Relaxed surfaces of TcSnO4 (I41md)

Miller indices refer to the conventional cell with roughly a = 6.7 Å, c = 6.2 Å. A slab's termination, or an adsorbate's site, needn't be the most stable one. Unless it was free, the lattice is the bulk crystal's, which may come from another functional.

A (101) slab (24 O, 6 Sn and 6 Tc atoms), relaxed in r2SCAN with the first 12 atoms held:
36
Lattice="5.659 0 0 -1.777 5.3727 0 0 0 27.2636" pbc="T T F"
O 3.721 1.4 11.802
Tc 5.342 0.229 12.024
O 0.892 1.85 12.055
O 2.405 3.945 12.055
O -0.472 4.43 12.269
Tc 2.513 2.273 13.169
O 5.47 0.137 14.034
O 2.64 0.607 14.297
O 4.135 2.675 14.297
Sn -0.316 4.317 14.316
O 1.353 3.111 14.599
Sn 4.29 0.989 15.461
O 0.301 3.872 7.506
Tc 1.858 2.747 7.635
O 0.869 1.099 7.657
O 3.363 1.659 7.685
O 3.111 4.203 7.657
Tc -1.001 4.812 8.458
O 1.951 2.679 9.557
Sn 3.644 1.456 9.701
O -0.918 3.178 9.721
O 0.576 5.246 9.721
O 5.294 0.264 9.997
Sn 0.711 3.575 10.891
O -0.198 4.232 16.422
Tc 1.409 3.071 16.621
O 0.251 1.406 16.685
O 2.626 4.693 16.685
O 3.044 1.889 16.766
Tc -1.443 5.131 17.866
O 1.611 2.925 18.62
Sn 3.301 1.704 18.724
O 1.977 0.175 19.016
O 4.337 3.441 19.016
O 4.844 0.589 19.226
Sn 0.455 3.76 20.12

A (100) slab (32 O, 8 Sn and 8 Tc atoms), relaxed in r2SCAN:
48
Lattice="6.3423 0 0 0 6.6284 0 0 0 26.9665" pbc="T T F"
O 1.521 0 7.215
O 4.875 0 7.244
Tc 0.041 0 8.375
Sn 3.192 0 8.373
O 0.07 2.052 8.424
O 3.169 2.081 8.361
O 3.169 4.548 8.361
O 0.07 4.576 8.424
Tc 1.615 3.314 8.622
Sn 4.79 3.314 8.607
O 1.64 0 9.748
O 4.775 0 9.794
O 1.646 3.314 10.537
O 4.754 3.314 10.597
Sn 1.601 0 11.745
Tc 4.764 0 11.755
O 3.23 1.3 11.843
O 6.333 1.286 11.791
O 3.23 5.329 11.843
O 6.333 5.342 11.791
Sn 0.006 3.314 11.906
Tc 3.193 3.314 11.884
O 1.65 3.314 13.131
O 4.728 3.314 13.156
O 1.557 0 13.81
O 4.822 0 13.836
Tc 0.022 0 15.082
Sn 3.177 0 15.06
O 0.059 2.014 15.124
O 0.059 4.614 15.124
O 3.162 2.028 15.175
Tc 1.593 3.314 15.212
Sn 4.773 3.314 15.221
O 3.162 4.6 15.175
O 1.583 0 16.37
O 4.818 0 16.43
O 1.604 3.314 17.172
O 4.811 3.314 17.218
Tc 4.786 0 18.345
Sn 1.619 0 18.359
O 3.241 1.262 18.543
O 3.241 5.366 18.543
O 6.34 1.233 18.605
Sn 0.021 3.314 18.594
Tc 3.212 3.314 18.592
O 6.34 5.395 18.605
O 1.704 3.314 19.722
O 4.692 3.314 19.752

A (101) slab (48 O, 12 Sn and 12 Tc atoms, net moment 2.1 μB), relaxed in r2SCAN with the first 32 atoms held:
72
Lattice="6.6284 0 0 0 9.1739 0 0 0 28.1874" pbc="T T F"
O 1.276 2.802 11.501
Sn 3.314 2.785 11.519
O 5.352 2.802 11.501
Sn 0 7.372 11.519
O 2.038 7.389 11.501
O 4.59 7.389 11.501
O 3.314 0.726 11.802
O 0 5.313 11.802
Sn 0 1.688 12.665
Sn 3.314 6.275 12.665
O 3.314 2.593 13.589
O 0 7.18 13.589
O 1.292 0.563 13.841
Tc 3.314 0.593 13.81
O 5.336 0.563 13.841
O 2.022 5.15 13.841
O 4.606 5.15 13.841
Tc 0 5.18 13.81
O 0 3.179 14.056
O 3.314 7.766 14.056
Tc 3.314 4.084 14.956
Tc 0 8.67 14.956
O 3.314 0.436 15.82
O 0 5.023 15.82
Sn 0 2.987 16.102
O 2.038 3.004 16.084
O 4.59 3.004 16.084
O 1.276 7.591 16.084
Sn 3.314 7.574 16.102
O 5.352 7.591 16.084
O 0 0.928 16.385
O 3.314 5.515 16.385
O 0 0.072 7.488
Sn 3.314 1.531 8.069
Sn 0 6.129 8.053
Tc 0 0.441 9.129
O 3.314 6.929 9.119
O 0 2.278 9.188
O 1.992 0.375 9.291
O 4.636 0.375 9.291
O 1.316 4.923 9.257
O 5.313 4.923 9.257
Tc 3.314 5.087 9.357
O 3.314 3.012 9.478
O 0 7.58 9.488
Tc 0 3.844 10.341
Tc 3.314 8.455 10.351
O 0 0.238 11.206
O 3.314 4.82 11.251
Sn 3.314 1.886 17.272
Sn 0 6.514 17.258
O 3.314 7.358 18.126
O 0 2.798 18.218
O 2.045 0.723 18.422
O 4.584 0.723 18.422
O 1.285 5.326 18.36
O 5.343 5.326 18.36
Tc 3.314 5.404 18.446
Tc 0 0.697 18.456
O 3.314 3.361 18.714
O 0 7.969 18.695
Tc 0 4.172 19.487
Tc 3.314 8.888 19.709
O 3.314 5.492 20.206
O 0 0.872 20.325
O 1.997 7.924 20.278
O 4.631 7.924 20.278
O 1.306 3.999 20.602
O 5.323 3.999 20.602
Sn 3.314 3.293 20.836
O 3.314 0.966 20.917
Sn 0 8.14 21.057

A (321) slab (48 O, 12 Sn and 12 Tc atoms), relaxed in r2SCAN with the first 29 atoms held:
72
Lattice="5.659 0 0 -2.4327 13.9437 0 0 0 25.4094" pbc="T T F"
O 2.334 9.284 10.66
O 4.026 2.091 10.751
Sn 2.49 11.343 10.895
O 3.415 6.692 11.025
O 2.645 13.379 11.127
Tc -0.011 3.135 11.337
O 0.586 6.873 11.533
O -0.231 13.51 11.64
Tc 0.713 8.87 11.778
O 1.61 4.163 11.94
O 0.821 10.863 12.037
Sn 3.87 0.661 12.22
O 4.439 4.337 12.426
O 3.698 11.087 12.517
Sn -1.064 6.396 12.661
O -0.139 1.745 12.791
O -0.909 8.432 12.892
Tc -0.339 12.132 13.102
O 2.691 1.926 13.298
O 1.873 8.563 13.406
Tc 2.818 3.923 13.544
O 1.282 13.16 13.705
O 2.926 5.915 13.803
Sn 3.542 9.657 13.985
O -1.548 13.333 14.192
O 0.144 6.14 14.283
Sn 1.041 1.449 14.427
O -0.467 10.741 14.556
O 1.196 3.485 14.658
O 1.421 12.813 6.344
O -0.747 4.448 6.901
Tc 1.612 13.102 7.978
O 3.289 9.287 8.188
O 5.595 0.027 8.403
Tc 4.613 5.067 8.415
O -1.132 6.895 8.508
Sn -0.345 10.483 8.596
O 0.216 13.927 8.911
Sn 2.839 2.293 8.985
O 1.924 7.07 9.044
O 1.445 11.564 9.152
O 3.021 4.505 9.302
Tc 3.407 8.121 9.42
O 0.147 4.546 9.835
O -1.49 11.776 9.773
Tc -1.399 13.8 10.011
O 1.141 1.871 10.243
O -0.549 9.03 10.159
Sn 1.8 5.644 10.506
Tc 1.738 7.168 14.86
O 4.008 3.648 15.128
O 2.387 10.881 15.11
O 3.421 8.183 15.447
Tc 2.577 12.931 15.412
O 4.999 0.949 15.491
Sn 0.01 4.712 15.788
O 0.601 8.38 15.916
O 2.285 1.168 16.073
Sn 0.702 10.421 16.126
O 1.691 5.814 16.347
O 0.906 12.423 16.505
O -2.096 12.579 16.731
Tc 3.807 2.368 16.758
O -1.008 6.139 17.055
Tc -1.238 8.088 17.068
O -0.272 3.26 17.194
O 2.649 3.407 17.491
O -0.594 9.734 17.577
Sn -0.183 13.777 17.711
O 4.044 1.061 17.961
Sn 2.784 5.632 18.118
O 2.988 7.889 18.113

A (211) slab (32 O, 8 Sn and 8 Tc atoms), relaxed in r2SCAN with the first 18 atoms held:
48
Lattice="5.659 0 0 -0.3279 9.168 0 0 0 24.9922" pbc="T T F"
Tc -0.011 4.778 10.707
O 1.61 5.903 11.1
O 5.078 1.107 11.213
Sn 4.595 8.233 11.378
O 4.439 6.167 11.544
O 2.201 1.334 11.692
Sn 3.87 2.52 12.05
O 5.52 3.694 12.401
O 2.926 7.981 12.591
Tc 2.818 5.976 12.721
O 2.691 3.969 12.865
O 0.144 8.294 13.019
Tc 2.094 0.263 13.392
O 3.715 1.388 13.786
O 1.196 5.761 13.898
Sn 1.041 3.718 14.064
O 0.885 1.652 14.23
O 3.978 5.988 14.377
O 4.916 5.282 6.088
O 4.597 8.018 7.084
Tc 4.609 6.218 7.433
O 2.025 8.21 7.682
Tc 3.845 0.087 8.14
O 3.036 5.751 8.409
Sn 2.877 3.5 8.532
O 5.349 1.107 8.569
O 2.624 1.319 8.96
O 0.095 5.867 8.953
Sn 1.753 7.069 9.359
O 3.471 8.145 9.725
O 1.122 3.333 9.846
Tc 0.99 1.344 9.999
O 0.585 8.474 10.201
O 4.029 3.656 10.296
Sn -0.03 7.186 14.745
O 1.602 8.377 15.125
O 4.99 3.416 15.217
Tc 4.984 1.51 15.51
O 4.407 8.681 15.536
O 2.231 3.837 15.739
Tc 3.785 5.109 16.197
O 5.38 6.02 16.434
O 3.369 1.477 16.479
O 0.398 1.373 16.834
O 2.627 6.244 16.758
Sn 2.74 8.494 16.842
Sn 2.2 2.864 17.592
O 4.021 4.04 17.627

A (312) slab (48 O, 12 Sn and 12 Tc atoms, net moment 2 μB), relaxed in r2SCAN with the first 26 atoms held:
72
Lattice="5.659 0 0 1.4492 14.0799 0 0 0 24.2916" pbc="T T F"
O 2.662 2.671 10.077
O 4.75 11.721 10.717
O 1.149 4.652 10.759
O 4.026 5.04 11.119
O 1.873 12.036 11.144
Tc 1.041 2.708 11.269
Tc 5.648 6.228 11.269
Sn 4.595 9.748 11.269
Sn 3.542 13.268 11.269
O 3.743 0.407 11.39
O 1.61 7.408 11.44
O 0.914 0.766 11.793
O 4.439 7.752 11.826
O 5.078 2.722 12.466
O 2.926 9.732 12.507
O 2.201 3.036 12.893
O 5.803 10.121 12.868
Sn 4.923 0.748 13.018
Sn 3.87 4.268 13.018
Tc 2.818 7.789 13.017
Tc 1.766 11.309 13.017
O 5.52 5.487 13.139
O 3.387 12.488 13.189
O 2.691 5.846 13.541
O 6.216 12.832 13.574
O 1.196 7.802 14.214
O 5.041 6.75 6.47
O 3.368 9.473 6.596
O 1.11 1.818 6.699
Sn 2.293 0.226 7.069
O 3.893 1.594 7.652
Sn 5.56 2.844 7.763
O 4.072 4.281 7.887
Tc 4.993 5.967 7.906
Tc 3.691 10.468 7.898
O 0.893 4.674 8.04
O 5.277 11.271 7.952
O 2.326 11.518 8.399
O 3.252 6.477 8.819
O 6.329 13.602 9.18
O 2.238 0.022 9.298
Sn 2.663 4.632 9.426
O 5.764 6.898 9.414
Sn 1.836 8.142 9.512
O 3.547 9.387 9.479
Tc 6.406 11.778 9.525
Tc 3.894 1.063 9.552
O 5.501 2.302 9.705
O 6.273 9.751 10.041
O 3.221 0.677 14.259
O 3.97 8.104 14.582
O 0.363 1.204 14.721
Tc 2.035 2.251 14.812
Sn 1.102 5.859 14.803
Sn 5.649 9.373 14.798
O 1.625 10.581 14.914
Tc 4.661 12.887 14.895
O 3.689 3.459 14.967
O 0.846 3.849 15.322
O 4.395 10.929 15.301
O 3.049 13.045 15.823
O 5.128 5.834 16.086
O 5.744 12.973 16.2
O 2.508 6.143 16.29
Tc 4.871 3.984 16.359
Tc 3.7 7.562 16.421
O 2.131 1.744 16.605
O 5.354 8.427 16.592
Sn 2.717 10.974 16.627
Sn 0.477 0.508 16.78
O 2.662 8.788 17.119
O 4.687 3.37 17.892

A (332) slab (64 O, 16 Sn and 16 Tc atoms), relaxed in r2SCAN with the first 36 atoms held:
96
Lattice="9.3739 0 0 0 10.6053 0 0 0 25.869" pbc="T T F"
O 3.773 2.26 11.444
O 8.472 2.326 11.424
O 3.257 7.563 11.444
O 7.933 7.628 11.424
Tc 0 4.125 11.544
Sn 4.687 4.124 11.544
Sn 2.343 9.427 11.544
Tc 7.03 9.427 11.544
O 1.441 0.665 11.642
O 5.589 5.968 11.642
O 6.117 0.609 11.682
O 0.914 5.912 11.682
O 7.944 4.718 12.846
O 3.246 4.784 12.826
O 8.46 10.021 12.846
O 3.785 10.086 12.826
Sn 0 1.279 12.946
Tc 4.687 1.28 12.945
Tc 2.343 6.583 12.945
Sn 7.03 6.582 12.946
O 0.902 3.123 13.043
O 6.128 8.426 13.043
O 5.601 3.067 13.083
O 1.43 8.37 13.083
O 3.257 1.873 14.247
O 7.933 1.939 14.227
O 3.773 7.176 14.247
O 8.472 7.242 14.227
Sn 2.343 3.737 14.347
Tc 7.03 3.738 14.347
Tc 0 9.041 14.347
Sn 4.687 9.04 14.347
O 5.589 0.279 14.445
O 1.441 5.581 14.445
O 0.914 0.223 14.485
O 6.117 5.525 14.485
O 4.521 1.682 5.931
O 2.509 6.985 5.932
O 5.738 3.892 7.443
O 1.293 9.195 7.443
Tc 4.855 2.253 7.461
Tc 2.175 7.556 7.461
O 5.849 1.079 8.618
O 3.411 2.279 8.627
Sn 2.305 4.444 8.609
O 1.182 6.382 8.618
O 3.619 7.582 8.628
Sn 4.726 9.747 8.609
O 7.931 2.888 8.659
O 8.473 8.19 8.659
Tc 6.943 4.46 8.824
Tc 0.087 9.762 8.824
O 0.977 0.769 9.028
O 6.053 6.071 9.027
O 3.73 5.122 10.019
O 8.414 5.105 10.048
O 3.3 10.425 10.019
O 7.991 10.407 10.048
Tc 2.332 1.61 10.121
Sn 7.125 1.655 10.114
Tc 4.698 6.913 10.121
Sn 9.279 6.957 10.114
O 6.095 3.463 10.241
O 0.936 8.765 10.241
O 1.397 3.398 10.256
O 5.634 8.701 10.255
O 8.472 4.324 15.59
O 3.85 4.407 15.607
O 7.932 9.626 15.59
O 3.181 9.71 15.607
Sn 7.055 0.901 15.764
Tc 2.398 0.957 15.817
O 1.427 2.617 15.838
Sn 9.35 6.204 15.764
Tc 4.632 6.259 15.817
O 5.603 7.919 15.838
O 6.135 2.746 15.871
O 0.895 8.049 15.871
O 3.726 1.362 16.822
O 3.304 6.665 16.822
O 8.464 1.614 17.096
O 7.94 6.917 17.096
O 1.384 0.11 17.167
Sn 4.737 3.401 17.248
O 5.647 5.412 17.167
Sn 2.293 8.703 17.248
Tc 9.205 3.503 17.318
O 0.822 5.064 17.25
Tc 7.199 8.805 17.318
O 6.209 10.367 17.25
O 7.844 3.926 18.263
O 8.56 9.229 18.264
O 0.973 2.737 18.477
O 6.057 8.04 18.477
Sn 0.121 0.764 18.733
Sn 6.909 6.067 18.733

A (111) slab (48 O, 12 Sn and 12 Tc atoms, net moment 2 μB), relaxed in r2SCAN with the first 28 atoms held:
72
Lattice="9.1739 0 0 4.3847 8.0582 0 0 0 25.6987" pbc="T T F"
O 6.985 7.927 10.94
O 9.332 3.883 10.989
Tc 8.266 2.187 11.171
Sn 5.871 6.215 11.172
O 7.187 0.496 11.373
O 4.745 4.484 11.405
O 4.618 1.695 11.882
O 11.362 5.69 11.932
Sn 2.582 1.535 12.114
Tc 9.362 5.564 12.114
O 9.697 1.374 12.347
O 7.361 5.424 12.316
O 7.187 2.595 12.825
O 4.745 6.609 12.874
Sn 6.073 0.883 13.057
Tc 3.679 4.913 13.056
O 2.6 3.222 13.258
O 9.332 7.21 13.289
O 2.39 0.358 13.816
O 9.205 4.421 13.767
Tc 0.391 0.232 13.998
Sn 7.169 4.261 13.999
O 7.563 0.092 14.201
O 5.11 4.1 14.232
O 11.774 5.321 14.709
O 4.948 1.277 14.759
Sn 10.66 3.609 14.941
Tc 8.266 7.639 14.941
O 3.12 4.258 6.121
O 4.39 6.672 7.178
Sn 5.824 0.729 7.346
Tc 3.671 5.01 7.507
O 9.012 7.049 7.775
O 9.259 3.79 7.895
Sn 7.259 4.161 8.113
O 2.119 0.145 8.335
Tc 0.237 0.051 8.466
O 7.346 0.002 8.555
O 4.634 3.897 8.597
O 11.525 5.229 8.951
O 4.721 1.179 9.109
Tc 8.006 7.54 9.2
Sn 10.453 3.487 9.365
O 7.008 5.808 9.458
O 9.386 1.649 9.632
O 6.812 2.94 9.989
O 4.366 6.944 9.971
Tc 4.836 2.82 10.213
Sn 11.456 6.906 10.218
O 2.779 2.685 10.387
O 9.436 6.71 10.462
O 9.45 1.942 15.182
O 7.249 5.921 15.228
O 6.94 3.082 15.698
O 4.671 7.17 15.672
Sn 11.833 6.985 15.868
Tc 5.007 3.025 15.99
O 2.975 2.781 16.076
O 9.747 6.824 16.056
O 2.965 0.03 16.627
O 9.58 3.973 16.698
O 4.768 4.515 16.816
O 7.432 0.737 16.875
Tc 8.467 2.159 17.012
Sn 6.109 6.375 16.983
O 5.061 1.882 17.355
Tc 9.697 5.661 17.596
O 11.507 5.965 17.629
O 9.78 1.364 17.829
Sn 2.94 1.679 17.877
O 7.754 3.074 18.219
O 8.836 5.974 18.988
